Relaxed point defects in Nd3S2Br5 (Pnma)

Each is one defect in a periodic cell, named by the atoms that it adds and removes. Nearby atoms may have rearranged, and its site needn't be the most stable one. Unless it was free, the lattice is the bulk crystal's, which may come from another functional.

Hf in place of one Nd atom (Br40HfNd23S16, charge -3), relaxed in r2SCAN+rVV10:
80
Lattice="-7.2172 0 6.8323 -7.2172 0 -6.8323 0 -22.4695 0" pbc="T T T"
Hf -6.883 -16.826 -6.205
Br -7.073 -8.578 -5.792
Br -7.069 -2.648 -5.804
S -8.38 -18.425 -4.793
S -8.4 -15.266 -4.788
Br -8.51 -21.957 -4.561
Br -8.505 -11.746 -4.529
Br -8.468 -5.608 -4.357
Nd -6.345 -19.998 -3.892
Nd -6.341 -13.735 -3.883
Nd -8.09 -8.967 -3.007
Nd -11.172 -5.623 -3.007
Nd -3.96 -5.618 -3.002
Nd -8.097 -2.283 -3.017
Br -10.952 -19.805 -2.461
Br -3.768 -19.744 -2.383
Br -5.95 -16.843 -2.403
Br -3.762 -13.958 -2.363
Br -10.954 -13.905 -2.441
Br -5.903 -10.806 -2.275
Br -5.911 -0.429 -2.299
S -6.03 -7.326 -2.109
S -6.024 -3.908 -2.11
S -9.631 -7.327 -1.318
S -2.418 -7.321 -1.312
S -9.631 -3.915 -1.324
S -2.416 -3.913 -1.318
Br -9.532 -10.802 -1.111
Br -2.306 -10.781 -1.098
Br -9.537 -0.432 -1.139
Br -2.308 -0.448 -1.135
Br -7.397 -19.782 -1.039
Br -7.402 -13.927 -1.029
Br -9.564 -16.865 -0.938
Br -2.131 -16.867 -0.842
Nd -11.701 -8.928 -0.391
Nd -4.496 -8.934 -0.393
Nd -7.553 -5.615 -0.426
Nd -11.697 -2.307 -0.405
Nd -4.489 -2.287 -0.409
Nd -2.73 -20.052 0.393
Nd -10.022 -20.018 0.391
Nd -6.91 -16.845 0.449
Nd -10.02 -13.654 0.406
Nd -2.745 -13.625 0.414
Br -12.069 -5.617 0.928
Br -4.852 -5.626 0.931
Br -7.077 -8.566 1.035
Br -7.071 -2.663 1.019
Br -12.129 -21.98 1.114
Br -4.903 -21.994 1.1
Br -12.144 -11.716 1.138
Br -4.919 -11.704 1.119
S -12.141 -18.423 1.161
S -12.12 -15.27 1.152
S -4.857 -18.538 1.348
S -4.855 -15.162 1.354
S -8.442 -18.529 2.156
S -8.446 -15.166 2.156
Br -8.557 -22.02 2.269
Br -8.562 -11.682 2.307
Br -10.696 -8.567 2.394
Br -3.458 -8.578 2.39
Br -10.7 -2.659 2.388
Br -3.462 -2.658 2.376
Br -8.479 -5.608 2.465
Nd -6.387 -20.165 3.032
Nd -10.549 -16.848 2.981
Nd -3.344 -16.851 3.054
Nd -6.387 -13.548 3.051
Nd -8.11 -8.942 3.812
Nd -8.111 -2.302 3.796
Br -5.892 -10.773 4.519
Br -5.892 -0.47 4.501
Br -5.965 -16.851 4.68
S -6.033 -7.323 4.727
S -6.032 -3.917 4.721
Br -7.381 -19.918 5.791
Br -7.388 -13.813 5.814
Nd -7.559 -5.616 6.42

Hf in place of one Nd atom (Br40HfNd23S16, charge -2, atomic moments summing to 0.6 μB), loosely relaxed in r2SCAN+rVV10:
80
Lattice="-7.2172 0 6.8323 -7.2172 0 -6.8323 0 -22.4695 0" pbc="T T T"
Hf -6.878 -16.819 -6.206
Br -7.081 -8.562 -5.802
Br -7.077 -2.662 -5.819
S -8.376 -18.431 -4.8
S -8.398 -15.262 -4.793
Br -8.511 -21.973 -4.568
Br -8.506 -11.733 -4.53
Br -8.462 -5.602 -4.352
Nd -6.353 -20.01 -3.879
Nd -6.344 -13.724 -3.878
Nd -8.09 -8.983 -3.027
Nd -11.174 -5.623 -3.021
Nd -3.965 -5.619 -3.027
Nd -8.098 -2.268 -3.045
Br -10.952 -19.811 -2.459
Br -3.765 -19.749 -2.396
Br -5.954 -16.845 -2.414
Br -3.76 -13.959 -2.369
Br -10.951 -13.9 -2.44
Br -5.897 -10.795 -2.275
Br -5.908 -0.44 -2.305
S -6.035 -7.323 -2.098
S -6.032 -3.909 -2.099
S -9.628 -7.329 -1.329
S -2.426 -7.319 -1.327
S -9.629 -3.909 -1.336
S -2.426 -3.916 -1.331
Br -9.528 -10.791 -1.113
Br -2.304 -10.775 -1.099
Br -2.309 -0.454 -1.143
Br -9.528 -0.442 -1.148
Br -7.392 -19.793 -1.035
Br -7.4 -13.919 -1.029
Br -9.576 -16.869 -0.927
Br -2.136 -16.866 -0.844
Nd -11.703 -8.942 -0.377
Nd -4.496 -8.949 -0.379
Nd -7.559 -5.617 -0.401
Nd -11.698 -2.287 -0.394
Nd -4.49 -2.271 -0.397
Nd -10.019 -20.024 0.38
Nd -2.734 -20.048 0.385
Nd -6.912 -16.844 0.438
Nd -10.016 -13.649 0.395
Nd -2.75 -13.626 0.41
Br -12.064 -5.618 0.912
Br -4.848 -5.628 0.925
Br -7.086 -8.551 1.031
Br -7.078 -2.679 1.015
Br -12.128 -21.992 1.11
Br -4.903 -22.001 1.097
Br -12.133 -11.702 1.135
Br -4.921 -11.693 1.126
S -12.137 -18.431 1.185
S -12.109 -15.268 1.173
S -4.86 -18.537 1.353
S -4.863 -15.157 1.364
S -8.442 -18.534 2.149
S -8.444 -15.16 2.155
Br -8.55 -22.029 2.26
Br -8.557 -11.676 2.305
Br -3.463 -8.561 2.396
Br -10.702 -8.548 2.4
Br -10.709 -2.677 2.39
Br -3.471 -2.674 2.382
Br -8.467 -5.604 2.484
Nd -6.385 -20.163 3.041
Nd -10.535 -16.849 3.011
Nd -3.337 -16.851 3.058
Nd -6.385 -13.549 3.069
Nd -8.113 -8.954 3.804
Nd -8.113 -2.294 3.787
Br -5.891 -10.768 4.523
Br -5.89 -0.477 4.495
Br -5.964 -16.852 4.683
S -6.033 -7.326 4.74
S -6.029 -3.914 4.737
Br -7.378 -19.924 5.794
Br -7.381 -13.811 5.828
Nd -7.564 -5.617 6.431

Hf in place of one Nd atom (Br40HfNd23S16, atomic moments summing to 0.6 μB), loosely relaxed in r2SCAN+rVV10:
80
Lattice="-7.2172 0 6.8323 -7.2172 0 -6.8323 0 -22.4695 0" pbc="T T T"
Hf -6.875 -16.971 -6.285
Br -7.077 -8.608 -5.881
Br -7.096 -2.675 -5.778
S -8.307 -15.281 -4.865
S -8.383 -18.475 -4.79
Br -8.56 -11.752 -4.649
Br -8.514 -21.961 -4.468
Br -8.449 -5.683 -4.357
Nd -6.367 -13.574 -3.871
Nd -6.339 -20.035 -3.76
Nd -8.112 -8.916 -3.114
Nd -11.171 -5.605 -3.054
Nd -3.96 -5.618 -3.05
Nd -8.077 -2.261 -3
Br -3.765 -13.97 -2.491
Br -10.931 -13.911 -2.516
Br -10.912 -19.76 -2.381
Br -3.717 -19.733 -2.353
Br -5.961 -16.924 -2.444
Br -5.926 -10.805 -2.412
Br -5.903 -0.419 -2.206
S -6.022 -7.335 -2.123
S -6.03 -3.913 -2.089
S -9.64 -7.332 -1.366
S -2.425 -7.329 -1.358
Br -2.308 -10.809 -1.253
S -9.623 -3.912 -1.33
S -2.413 -3.914 -1.33
Br -9.523 -10.815 -1.226
Br -7.353 -13.928 -1.064
Br -9.54 -0.438 -1.056
Br -7.393 -19.776 -0.962
Br -2.316 -0.444 -1.042
Br -9.593 -16.778 -0.884
Br -2.158 -16.78 -0.871
Nd -4.473 -8.988 -0.455
Nd -11.691 -8.963 -0.439
Nd -7.556 -5.643 -0.405
Nd -11.702 -2.341 -0.332
Nd -4.498 -2.341 -0.331
Nd -9.996 -13.672 0.289
Nd -2.693 -13.666 0.271
Nd -9.993 -20.164 0.427
Nd -2.766 -20.164 0.432
Nd -6.891 -16.879 0.412
Br -12.054 -5.597 0.892
Br -4.835 -5.553 0.893
Br -12.133 -11.755 1.017
Br -4.886 -11.744 0.981
Br -7.059 -8.576 0.952
Br -7.107 -2.684 1.055
Br -12.142 -22.011 1.226
Br -4.935 -22.018 1.212
S -12.172 -15.272 1.231
S -12.095 -18.489 1.258
S -4.819 -15.187 1.339
S -4.827 -18.551 1.415
S -8.436 -18.557 2.142
S -8.429 -15.163 2.088
Br -8.556 -11.69 2.153
Br -10.728 -8.585 2.346
Br -3.492 -8.569 2.323
Br -8.536 -22.012 2.366
Br -10.683 -2.691 2.427
Br -3.451 -2.664 2.432
Br -8.455 -5.692 2.476
Nd -10.507 -16.843 3.041
Nd -6.368 -13.483 2.971
Nd -6.355 -20.149 3.139
Nd -3.296 -16.832 3.086
Nd -8.11 -8.896 3.711
Nd -8.095 -2.274 3.833
Br -5.874 -10.743 4.377
Br -5.913 -0.42 4.63
Br -5.935 -16.865 4.685
S -6.019 -7.317 4.715
S -6.027 -3.902 4.748
Br -7.343 -13.754 5.705
Br -7.363 -19.782 5.914
Nd -7.561 -5.636 6.431

Hf in place of one Nd atom (Br40HfNd23S16, charge +1), relaxed in r2SCAN+rVV10:
80
Lattice="-7.2172 0 6.8323 -7.2172 0 -6.8323 0 -22.4695 0" pbc="T T T"
Nd -6.876 -16.838 -6.49
Br -7.064 -8.54 -5.792
Br -7.1 -2.611 -5.828
S -8.426 -15.192 -4.766
S -8.233 -18.641 -4.701
Br -8.365 -21.893 -4.519
Br -8.509 -11.721 -4.472
Br -8.427 -5.573 -4.331
Hf -6.377 -20.134 -3.935
Nd -6.326 -13.622 -3.718
Nd -8.069 -8.939 -3.023
Nd -11.151 -5.636 -3.044
Nd -3.941 -5.607 -3.037
Nd -8.066 -2.332 -3.038
Br -10.95 -19.823 -2.491
Br -4.008 -19.831 -2.517
Br -5.981 -16.677 -2.481
Br -3.684 -13.946 -2.365
Br -10.963 -14.008 -2.343
Br -5.926 -0.443 -2.298
Br -5.894 -10.816 -2.247
S -6.007 -7.325 -2.086
S -6.009 -3.917 -2.086
Br -7.325 -19.806 -1.416
S -9.616 -7.335 -1.32
S -2.401 -7.32 -1.333
S -9.612 -3.922 -1.334
S -2.397 -3.892 -1.339
Br -9.532 -10.815 -1.104
Br -2.276 -10.786 -1.074
Br -9.596 -0.428 -1.095
Br -2.299 -0.393 -1.128
Br -7.398 -13.903 -0.957
Br -2.407 -17.071 -0.905
Br -9.637 -17.012 -0.89
Nd -11.689 -8.934 -0.362
Nd -4.473 -8.913 -0.359
Nd -7.539 -5.623 -0.375
Nd -11.709 -2.4 -0.375
Nd -4.469 -2.302 -0.379
Nd -9.974 -20.145 0.282
Nd -2.728 -20.129 0.289
Nd -6.871 -16.782 0.384
Nd -9.977 -13.496 0.431
Nd -2.734 -13.481 0.418
Br -4.81 -5.585 0.911
Br -12.043 -5.536 0.903
Br -7.073 -8.531 1.034
Br -7.075 -2.636 0.992
Br -4.878 -21.994 1.11
Br -12.171 -11.701 1.182
Br -4.925 -11.659 1.166
Br -12.248 -21.884 1.266
S -4.805 -18.549 1.284
S -12.011 -15.191 1.328
S -12.16 -18.632 1.425
S -4.788 -15.134 1.351
S -8.414 -18.586 1.981
S -8.421 -15.152 2.113
Br -8.549 -21.993 2.253
Br -8.529 -11.67 2.331
Br -3.45 -8.55 2.411
Br -10.679 -8.524 2.395
Br -10.713 -2.594 2.41
Br -3.455 -2.611 2.405
Br -8.444 -5.556 2.496
Nd -6.348 -20.178 3.002
Nd -10.483 -16.87 3.035
Nd -3.268 -16.872 3.036
Nd -6.334 -13.533 3.068
Nd -8.081 -8.928 3.8
Nd -8.082 -2.315 3.759
Br -6.003 -16.914 4.288
Br -5.915 -10.828 4.591
Br -5.906 -0.453 4.566
S -6.023 -3.935 4.715
S -6.009 -7.336 4.754
Br -7.349 -19.827 5.759
Br -7.382 -13.993 5.816
Nd -7.554 -5.616 6.448

Hf in place of one Nd atom (Br40HfNd23S16, charge +1), relaxed in HSE06:
80
Lattice="-7.2172 0 6.8323 -7.2172 0 -6.8323 0 -22.4695 0" pbc="T T T"
Hf -6.838 -16.84 -6.288
Br -7.055 -8.595 -5.791
Br -7.056 -2.639 -5.794
S -8.297 -18.439 -4.876
S -8.299 -15.256 -4.862
Br -8.544 -21.904 -4.572
Br -8.543 -11.791 -4.565
Br -8.465 -5.619 -4.353
Nd -6.359 -20.148 -3.787
Nd -6.358 -13.543 -3.783
Nd -10.47 -16.854 -3.748
Nd -8.094 -8.896 -3.04
Nd -11.176 -5.618 -3.036
Nd -3.959 -5.618 -3.03
Nd -8.095 -2.339 -3.043
Br -3.744 -19.709 -2.456
Br -10.944 -19.728 -2.421
Br -5.935 -16.859 -2.424
Br -10.939 -13.97 -2.415
Br -3.752 -13.999 -2.443
Br -5.958 -10.788 -2.296
Br -5.961 -0.445 -2.305
S -6.024 -7.323 -2.067
S -6.023 -3.912 -2.07
S -9.63 -7.315 -1.353
S -2.412 -7.322 -1.353
S -9.631 -3.918 -1.355
S -2.414 -3.915 -1.355
Br -2.354 -10.796 -1.167
Br -9.577 -0.439 -1.161
Br -2.349 -0.44 -1.178
Br -9.571 -10.792 -1.147
Br -7.385 -19.765 -1.03
Br -7.38 -13.942 -1.027
Br -9.582 -16.851 -0.871
Br -2.121 -16.848 -0.879
Nd -11.688 -8.888 -0.376
Nd -4.474 -8.902 -0.38
Nd -7.552 -5.615 -0.389
Nd -11.689 -2.343 -0.381
Nd -4.472 -2.326 -0.389
Nd -9.969 -20.112 0.347
Nd -2.727 -20.118 0.32
Nd -2.733 -13.584 0.331
Nd -6.871 -16.854 0.43
Nd -9.963 -13.585 0.352
Br -12.075 -5.618 0.924
Br -4.844 -5.621 0.919
Br -7.051 -8.557 1.036
Br -7.049 -2.677 1.028
Br -4.878 -21.964 1.086
Br -12.107 -21.925 1.145
Br -4.883 -11.74 1.099
Br -12.101 -11.769 1.154
S -12.179 -18.446 1.283
S -12.176 -15.245 1.291
S -4.797 -18.529 1.418
S -4.799 -15.177 1.425
S -8.427 -18.551 2.086
S -8.426 -15.153 2.089
Br -8.519 -21.999 2.214
Br -8.516 -11.709 2.231
Br -10.677 -8.561 2.382
Br -3.452 -8.568 2.378
Br -10.68 -2.67 2.377
Br -3.45 -2.668 2.37
Br -8.47 -5.611 2.483
Nd -6.36 -20.228 3.024
Nd -10.495 -16.851 3.027
Nd -6.357 -13.485 3.04
Nd -8.092 -8.896 3.785
Nd -8.093 -2.346 3.776
Br -5.926 -10.764 4.528
Br -5.926 -0.476 4.512
Br -5.95 -16.845 4.807
S -6.024 -7.318 4.769
S -6.024 -3.919 4.768
Br -7.39 -19.88 5.758
Br -7.384 -13.831 5.784
Nd -7.563 -5.618 6.441

Hf in place of one Nd atom (Br40HfNd23S16, atomic moments summing to 0.6 μB), relaxed in HSE06:
80
Lattice="-7.2172 0 6.8323 -7.2172 0 -6.8323 0 -22.4695 0" pbc="T T T"
Hf -6.872 -16.967 -6.275
Br -7.045 -8.591 -5.858
Br -7.062 -2.675 -5.753
S -8.312 -15.279 -4.877
S -8.385 -18.478 -4.798
Br -8.519 -11.786 -4.671
Br -8.48 -21.936 -4.484
Br -8.477 -5.681 -4.371
Nd -6.362 -13.6 -3.879
Nd -6.341 -20.015 -3.766
Nd -8.113 -8.896 -3.112
Nd -11.182 -5.604 -3.041
Nd -3.969 -5.614 -3.038
Nd -8.083 -2.279 -2.997
Br -3.77 -13.996 -2.474
Br -10.941 -13.926 -2.493
Br -10.931 -19.773 -2.358
Br -5.944 -16.928 -2.433
Br -5.966 -10.781 -2.392
Br -3.729 -19.739 -2.341
Br -5.943 -0.452 -2.181
S -6.029 -7.327 -2.101
S -6.041 -3.917 -2.063
S -9.641 -7.322 -1.392
S -2.426 -7.322 -1.386
S -9.626 -3.919 -1.353
S -2.412 -3.92 -1.356
Br -9.557 -10.783 -1.256
Br -2.331 -10.785 -1.284
Br -7.381 -13.933 -1.09
Br -9.572 -0.459 -1.076
Br -2.354 -0.466 -1.067
Br -7.415 -19.773 -0.983
Br -9.589 -16.779 -0.891
Br -2.152 -16.77 -0.875
Nd -4.469 -8.972 -0.465
Nd -11.688 -8.943 -0.452
Nd -7.563 -5.641 -0.407
Nd -11.7 -2.36 -0.341
Nd -4.494 -2.364 -0.339
Nd -9.989 -13.684 0.295
Nd -2.7 -13.681 0.28
Nd -9.987 -20.144 0.43
Nd -2.763 -20.144 0.436
Nd -6.89 -16.879 0.419
Br -12.078 -5.583 0.915
Br -4.857 -5.548 0.914
Br -12.096 -11.777 1.037
Br -4.853 -11.761 0.997
Br -7.032 -8.562 0.971
Br -7.075 -2.678 1.079
Br -12.103 -21.98 1.247
Br -4.896 -21.995 1.232
S -12.079 -18.491 1.29
S -12.144 -15.278 1.26
S -4.824 -18.551 1.433
S -4.818 -15.194 1.361
S -8.435 -18.558 2.122
S -8.429 -15.167 2.067
Br -8.515 -11.714 2.133
Br -8.502 -21.991 2.348
Br -10.704 -8.57 2.32
Br -3.472 -8.558 2.301
Br -10.663 -2.698 2.406
Br -3.436 -2.678 2.411
Br -8.482 -5.692 2.465
Nd -10.5 -16.849 3.039
Nd -6.365 -13.5 2.965
Nd -6.353 -20.131 3.132
Nd -3.296 -16.837 3.08
Nd -8.111 -8.878 3.711
Nd -8.095 -2.287 3.835
Br -5.918 -10.722 4.404
Br -5.947 -0.445 4.648
Br -5.907 -16.881 4.697
S -6.029 -7.309 4.734
S -6.039 -3.906 4.77
Br -7.394 -13.745 5.67
Br -7.385 -19.786 5.888
Nd -7.567 -5.636 6.426

Hf in place of one Nd atom (Br40HfNd23S16, charge -1, atomic moments summing to 1.2 μB), relaxed in HSE06:
80
Lattice="-7.2172 0 6.8323 -7.2172 0 -6.8323 0 -22.4695 0" pbc="T T T"
Hf -6.854 -17.21 -6.169
Br -7.037 -8.572 -5.867
Br -7.072 -2.679 -5.748
S -8.325 -15.343 -4.86
S -8.538 -18.493 -4.714
Br -8.476 -11.81 -4.748
Br -8.429 -21.955 -4.502
Br -8.476 -5.684 -4.375
Nd -6.355 -19.866 -3.89
Nd -6.387 -13.672 -3.901
Nd -8.11 -8.876 -3.115
Nd -11.176 -5.575 -3.039
Nd -3.963 -5.599 -3.038
Nd -8.064 -2.255 -2.98
Br -3.786 -13.954 -2.494
Br -10.99 -13.908 -2.5
Br -5.952 -16.89 -2.419
Br -5.982 -10.759 -2.388
Br -10.943 -19.8 -2.315
Br -3.755 -19.727 -2.316
S -6.018 -7.314 -2.102
S -6.037 -3.931 -2.057
Br -5.938 -0.492 -2.102
Br -2.337 -10.753 -1.361
S -9.65 -7.306 -1.393
S -2.433 -7.306 -1.385
Br -9.572 -10.766 -1.337
S -9.624 -3.91 -1.341
S -2.417 -3.918 -1.341
Br -7.4 -13.907 -1.099
Br -9.555 -0.477 -1.08
Br -2.371 -0.474 -1.067
Br -7.408 -19.754 -1.012
Br -2.19 -16.751 -0.909
Br -9.568 -16.749 -0.914
Nd -11.686 -8.961 -0.475
Nd -4.465 -8.992 -0.487
Nd -7.564 -5.64 -0.411
Nd -4.512 -2.362 -0.323
Nd -11.699 -2.336 -0.314
Nd -10.03 -13.764 0.307
Nd -2.658 -13.784 0.269
Nd -6.899 -16.892 0.427
Nd -9.93 -20.166 0.461
Nd -2.806 -20.145 0.467
Br -12.079 -5.546 0.913
Br -4.861 -5.522 0.919
Br -12.073 -11.788 1.044
Br -4.786 -11.773 0.984
Br -7.024 -8.538 0.96
Br -7.088 -2.687 1.102
S -11.937 -18.495 1.235
S -12.156 -15.312 1.233
Br -12.058 -22.011 1.268
Br -4.894 -21.997 1.303
S -4.842 -15.193 1.332
S -4.853 -18.552 1.428
S -8.43 -15.177 2.072
Br -8.491 -11.686 2.053
S -8.411 -18.554 2.154
Br -10.706 -8.551 2.296
Br -3.463 -8.549 2.278
Br -8.454 -21.995 2.39
Br -10.652 -2.697 2.431
Br -3.426 -2.671 2.43
Br -8.478 -5.694 2.464
Nd -6.383 -13.491 2.923
Nd -10.506 -16.855 3.043
Nd -3.366 -16.82 3.089
Nd -6.34 -20.069 3.19
Nd -8.117 -8.856 3.702
Nd -8.091 -2.265 3.865
Br -5.925 -10.693 4.385
Br -5.95 -16.941 4.618
S -6.015 -7.291 4.736
Br -5.95 -0.443 4.699
S -6.028 -3.895 4.785
Br -7.382 -13.729 5.616
Br -7.376 -19.775 6.002
Nd -7.566 -5.628 6.422

Hf in place of one Nd atom (Br40HfNd23S16, charge -2, atomic moments summing to 0.6 μB), loosely relaxed in HSE06:
80
Lattice="-7.2172 0 6.8323 -7.2172 0 -6.8323 0 -22.4695 0" pbc="T T T"
Hf -6.852 -16.805 -6.168
Br -7.055 -8.556 -5.783
Br -7.054 -2.668 -5.804
S -8.386 -18.423 -4.788
S -8.418 -15.269 -4.778
Br -8.472 -21.945 -4.589
Br -8.465 -11.756 -4.546
Br -8.491 -5.6 -4.366
Nd -6.368 -19.972 -3.891
Nd -6.362 -13.772 -3.902
Nd -8.094 -8.969 -3.025
Nd -11.188 -5.625 -3.022
Nd -3.976 -5.621 -3.021
Nd -8.103 -2.285 -3.047
Br -10.98 -19.802 -2.426
Br -3.79 -19.753 -2.395
Br -5.937 -16.848 -2.39
Br -3.791 -13.956 -2.365
Br -10.978 -13.907 -2.403
Br -5.946 -0.481 -2.27
Br -5.933 -10.752 -2.237
S -6.043 -7.315 -2.067
S -6.041 -3.918 -2.07
S -9.637 -7.317 -1.359
S -2.426 -7.313 -1.356
S -9.639 -3.922 -1.367
S -2.426 -3.923 -1.361
Br -9.556 -10.753 -1.152
Br -9.558 -0.484 -1.192
Br -2.344 -0.491 -1.192
Br -7.423 -19.784 -1.064
Br -7.431 -13.933 -1.059
Br -2.339 -10.742 -1.144
Br -9.561 -16.872 -0.915
Br -2.123 -16.869 -0.846
Nd -11.697 -8.935 -0.377
Nd -4.495 -8.935 -0.381
Nd -7.569 -5.618 -0.401
Nd -11.694 -2.294 -0.396
Nd -4.49 -2.287 -0.401
Nd -10.004 -19.962 0.41
Nd -2.727 -19.999 0.387
Nd -9.998 -13.704 0.426
Nd -2.749 -13.671 0.418
Nd -6.898 -16.84 0.454
Br -12.088 -5.62 0.932
Br -4.871 -5.629 0.937
Br -7.065 -8.545 1.047
Br -7.057 -2.684 1.029
Br -12.077 -21.96 1.128
Br -4.85 -21.978 1.102
Br -12.085 -11.732 1.15
Br -4.872 -11.712 1.139
S -12.126 -18.446 1.195
S -12.085 -15.253 1.182
S -4.855 -18.529 1.364
S -4.862 -15.162 1.378
S -8.419 -18.516 2.144
Br -8.5 -22.016 2.242
S -8.422 -15.175 2.155
Br -8.505 -11.685 2.29
Br -10.685 -8.538 2.386
Br -3.45 -8.549 2.38
Br -10.691 -2.688 2.372
Br -3.459 -2.682 2.362
Br -8.492 -5.6 2.471
Nd -6.38 -20.137 3.023
Nd -10.543 -16.849 2.972
Nd -3.345 -16.848 3.053
Nd -6.38 -13.575 3.056
Nd -8.11 -8.949 3.801
Nd -8.112 -2.303 3.78
Br -5.918 -0.512 4.525
Br -5.919 -10.736 4.56
Br -5.931 -16.849 4.71
S -6.04 -7.322 4.769
S -6.037 -3.921 4.765
Br -7.428 -19.938 5.744
Br -7.426 -13.804 5.791
Nd -7.571 -5.619 6.433

W in place of one Nd atom (Br40Nd23S16W, charge +3), loosely relaxed in r2SCAN+rVV10:
80
Lattice="-7.2172 0 6.8323 -7.2172 0 -6.8323 0 -22.4695 0" pbc="T T T"
W -6.749 -16.845 -6.086
Br -7.098 -8.652 -5.841
Br -7.098 -2.584 -5.843
S -8.196 -18.394 -4.873
S -8.196 -15.305 -4.864
Br -8.681 -21.851 -4.512
Br -8.688 -11.846 -4.507
Br -8.428 -5.62 -4.338
Nd -6.376 -20.284 -3.705
Nd -10.417 -16.855 -3.746
Nd -6.378 -13.405 -3.71
Nd -8.098 -8.851 -3.075
Nd -11.17 -5.617 -3.066
Nd -3.95 -5.618 -3.069
Nd -8.1 -2.379 -3.077
Br -3.71 -19.726 -2.554
Br -3.724 -13.986 -2.541
Br -5.926 -10.778 -2.374
Br -5.926 -0.453 -2.383
Br -11.017 -19.628 -2.334
Br -5.873 -16.863 -2.346
Br -11.015 -14.079 -2.326
S -6.018 -7.315 -2.117
S -6.018 -3.918 -2.122
S -2.399 -3.928 -1.35
S -9.624 -7.313 -1.336
S -2.397 -7.306 -1.348
S -9.626 -3.918 -1.34
Br -9.541 -10.836 -1.157
Br -2.349 -10.785 -1.171
Br -9.548 -0.394 -1.165
Br -2.341 -0.45 -1.181
Br -7.299 -19.776 -0.957
Br -7.3 -13.942 -0.966
Br -9.623 -16.863 -0.775
Br -2.087 -16.843 -0.711
Nd -11.689 -8.866 -0.378
Nd -4.463 -8.844 -0.373
Nd -7.541 -5.614 -0.383
Nd -11.691 -2.362 -0.384
Nd -4.462 -2.381 -0.385
Nd -2.732 -20.191 0.231
Nd -2.738 -13.517 0.24
Nd -9.868 -20.215 0.34
Nd -9.864 -13.48 0.344
Nd -6.829 -16.854 0.485
Br -12.044 -5.619 0.889
Br -4.804 -5.623 0.875
Br -4.932 -22.015 0.968
Br -4.941 -11.692 0.973
Br -7.088 -8.551 0.982
Br -7.083 -2.681 0.972
Br -12.184 -21.848 1.051
Br -12.177 -11.842 1.057
S -12.339 -18.397 1.304
S -12.336 -15.297 1.307
S -4.749 -18.551 1.451
S -4.755 -15.156 1.46
S -8.405 -18.569 2.143
S -8.405 -15.131 2.143
Br -8.577 -22.076 2.223
Br -8.575 -11.629 2.236
Br -10.716 -8.592 2.394
Br -3.48 -8.576 2.395
Br -3.477 -2.664 2.384
Br -10.723 -2.635 2.389
Br -8.44 -5.609 2.491
Nd -6.342 -20.367 2.987
Nd -6.34 -13.34 2.999
Nd -10.426 -16.85 3.1
Nd -8.089 -2.387 3.743
Nd -8.088 -8.857 3.755
Br -5.838 -10.729 4.437
Br -5.844 -0.508 4.427
S -6.014 -7.307 4.74
S -6.013 -3.927 4.739
Br -6.09 -16.848 5.251
Br -7.423 -20.024 5.682
Br -7.421 -13.673 5.699
Nd -7.548 -5.616 6.45

W in place of one Nd atom (Br40Nd23S16W, charge +1, atomic moments summing to 1.8 μB), loosely relaxed in r2SCAN+rVV10:
80
Lattice="-7.2172 0 6.8323 -7.2172 0 -6.8323 0 -22.4695 0" pbc="T T T"
W -6.837 -16.837 -6.222
Br -7.094 -8.618 -5.821
Br -7.092 -2.617 -5.826
S -8.231 -18.388 -4.85
S -8.236 -15.308 -4.836
Br -8.579 -21.903 -4.545
Br -8.58 -11.796 -4.532
Br -8.446 -5.617 -4.342
Nd -6.352 -20.156 -3.743
Nd -10.463 -16.855 -3.715
Nd -6.351 -13.541 -3.734
Nd -11.181 -5.618 -3.055
Nd -3.966 -5.618 -3.056
Nd -8.108 -2.314 -3.055
Nd -8.106 -8.922 -3.048
Br -3.722 -19.719 -2.454
Br -10.927 -19.727 -2.439
Br -5.931 -16.852 -2.362
Br -10.928 -13.98 -2.428
Br -3.722 -13.985 -2.44
Br -5.923 -10.804 -2.323
Br -5.925 -0.429 -2.337
S -6.031 -7.328 -2.108
S -6.03 -3.906 -2.112
S -2.416 -3.917 -1.351
S -9.636 -7.322 -1.34
S -2.414 -7.318 -1.349
S -9.637 -3.911 -1.343
Br -9.559 -10.826 -1.151
Br -2.322 -10.795 -1.165
Br -9.561 -0.406 -1.166
Br -2.318 -0.441 -1.179
Br -7.366 -19.78 -0.969
Br -7.367 -13.926 -0.964
Br -9.588 -16.856 -0.82
Br -2.055 -16.854 -0.796
Nd -11.7 -8.91 -0.382
Nd -4.475 -8.911 -0.388
Nd -7.551 -5.614 -0.397
Nd -11.7 -2.316 -0.391
Nd -4.473 -2.314 -0.4
Nd -2.678 -20.103 0.312
Nd -2.684 -13.595 0.325
Nd -10 -20.072 0.353
Nd -9.997 -13.621 0.362
Nd -6.861 -16.851 0.469
Br -12.061 -5.622 0.895
Br -4.828 -5.624 0.889
Br -4.884 -21.982 1.021
Br -4.891 -11.72 1.033
Br -7.084 -8.564 0.996
Br -7.079 -2.668 0.985
Br -12.157 -21.922 1.098
Br -12.156 -11.775 1.11
S -12.242 -18.398 1.307
S -12.237 -15.296 1.314
S -4.776 -18.531 1.416
S -4.778 -15.172 1.423
S -8.431 -18.552 2.142
S -8.431 -15.149 2.146
Br -8.571 -22.03 2.199
Br -8.569 -11.675 2.216
Br -10.714 -8.575 2.391
Br -3.474 -8.573 2.383
Br -10.72 -2.656 2.383
Br -3.474 -2.664 2.372
Br -8.458 -5.608 2.48
Nd -6.361 -20.279 2.995
Nd -6.36 -13.43 3.008
Nd -10.499 -16.852 3.089
Nd -8.104 -8.91 3.763
Nd -8.107 -2.334 3.751
Br -5.86 -10.75 4.448
Br -5.861 -0.491 4.43
S -6.031 -7.32 4.74
S -6.03 -3.916 4.738
Br -5.918 -16.855 5.014
Br -7.369 -19.998 5.721
Br -7.369 -13.715 5.739
Nd -7.564 -5.616 6.443
